Relaxed crystal structures

RbFeH3 (P63/mmc), relaxed in r2SCAN:
{"group": "P6_3/mmc", "cell": {"a": 6.008, "c": 4.61}, "sites": [["Rb", "2c", "1/3", "2/3", 0.25], ["Fe", "2a", 0, 0, 0], ["H", "6h", 0.8765, 0.753, 0.25]]}

FeH (P63/mmc), relaxed in r2SCAN:
{"group": "P6_3/mmc", "cell": {"a": 2.632, "c": 9.099}, "sites": [["Fe", "2a", 0, 0, 0], ["Fe", "2c", "1/3", "2/3", 0.25], ["H", "4f", "1/3", "2/3", 0.8782]]}

FePd3H (Pm-3m), relaxed in r2SCAN:
{"group": "Pm-3m", "cell": {"a": 3.93}, "sites": [["Fe", "1a", 0, 0, 0], ["Pd", "3c", 0, 0.5, 0.5], ["H", "1b", 0.5, 0.5, 0.5]]}

FeNi3H (Pm-3m), relaxed in r2SCAN:
{"group": "Pm-3m", "cell": {"a": 3.575}, "sites": [["Fe", "1a", 0, 0, 0], ["Ni", "3c", 0, 0.5, 0.5], ["H", "1b", 0.5, 0.5, 0.5]]}

FeH (F-43m), relaxed in r2SCAN:
{"group": "F-43m", "cell": {"a": 3.912}, "sites": [["Fe", "4a", 0, 0, 0], ["H", "4c", 0.25, 0.25, 0.25]]}

FePdH2 (P-4m2), relaxed in r2SCAN:
{"group": "P-4m2", "cell": {"a": 2.942, "c": 4.061}, "sites": [["Fe", "1a", 0, 0, 0], ["Pd", "1c", 0.5, 0.5, 0.5], ["H", "2g", 0, 0.5, 0.2399]]}

V3Fe3H (P4/mmm), relaxed in r2SCAN:
{"group": "P4/mmm", "cell": {"a": 2.929, "c": 9.051}, "sites": [["V", "1a", 0, 0, 0], ["H", "1c", 0.5, 0.5, 0], ["V", "2h", 0.5, 0.5, 0.1924], ["Fe", "2g", 0, 0, 0.3425], ["Fe", "1d", 0.5, 0.5, 0.5]]}

V3Fe5H (P4/mmm), relaxed in r2SCAN:
{"group": "P4/mmm", "cell": {"a": 2.921, "c": 11.844}, "sites": [["V", "1a", 0, 0, 0], ["H", "1c", 0.5, 0.5, 0], ["V", "2h", 0.5, 0.5, 0.1476], ["Fe", "2g", 0, 0, 0.2618], ["Fe", "2h", 0.5, 0.5, 0.3835], ["Fe", "1b", 0, 0, 0.5]]}

YFe2H (C2/m), relaxed in r2SCAN:
{"group": "C2/m", "cell": {"a": 9.288, "b": 5.285, "c": 5.254, "beta": 124.31}, "sites": [["Y", "4i", 0.1331, 0, 0.3902], ["Fe", "4e", 0.25, 0.25, 0], ["Fe", "2b", 0, 0.5, 0], ["Fe", "2d", 0, 0.5, 0.5], ["H", "4i", 0.1378, 0, 0.9745]]}

V2Fe4H (P4/mmm), relaxed in r2SCAN:
{"group": "P4/mmm", "cell": {"a": 2.892, "c": 9.038}, "sites": [["V", "1a", 0, 0, 0], ["H", "1c", 0.5, 0.5, 0], ["Fe", "2h", 0.5, 0.5, 0.1868], ["Fe", "2g", 0, 0, 0.3399], ["V", "1d", 0.5, 0.5, 0.5]]}
